Relaxed structures: Fm-3m ZrN(100) on Fm-3m NaF(100)

1 cell of ZrN(100) on 1 of NaF(100), with [01-1] along [011]; the film is strained by −0.8% and −0.8% in the plane and +0.5% along its normal. The learned potential PET-MAD placed the film on the substrate, for up to three pairs of terminations. DFT then relaxed up to 6 Å on each side of the interface, with the rest of the substrate held and the rest of the film rigid, and the same atoms of each slab alone.

The interface (8 F, 6 N, 8 Na and 6 Zr atoms), relaxed in r2SCAN+rVV10:
28
Lattice="3.2144 0 0 0 3.2144 0 0 0 43.2" pbc="T T F"
Na 1.608 1.604 6.614
F 0.002 3.213 6.578
Na 0.006 0.003 8.889
F 1.615 1.611 8.894
F 0 0 11.183
Na 1.607 1.607 11.183
Na 0 0 13.456
F 1.607 1.607 13.456
F 0 0 15.729
Na 1.607 1.607 15.729
Na 3.211 0.004 18.022
F 1.604 1.611 18.03
F 3.207 0.007 20.322
Na 1.6 1.615 20.327
Na 3.203 0.012 22.612
F 1.596 1.62 22.646
N 3.201 0.014 24.982
Zr 1.594 1.621 25.132
Zr 3.201 0.015 27.34
N 1.594 1.622 27.324
N 3.201 0.016 29.609
Zr 1.593 1.623 29.609
Zr 3.201 0.016 31.91
N 1.593 1.623 31.91
N 3.203 0.015 34.224
Zr 1.593 1.621 34.191
Zr 3.202 0.016 36.383
N 1.597 1.624 36.591

The strained slab of Fm-3m ZrN(100) alone (6 N and 6 Zr atoms), relaxed in r2SCAN+rVV10:
12
Lattice="3.2144 0 0 0 3.2144 0 0 0 25.6" pbc="T T F"
N 3.2 0.016 7.026
Zr 1.593 1.623 7.195
N 1.593 1.623 9.341
Zr 3.2 0.016 9.407
N 3.2 0.016 11.65
Zr 1.593 1.623 11.65
Zr 3.2 0.016 13.951
N 1.593 1.623 13.951
Zr 1.592 1.621 16.232
N 3.202 0.015 16.265
Zr 3.201 0.016 18.424
N 1.597 1.624 18.632
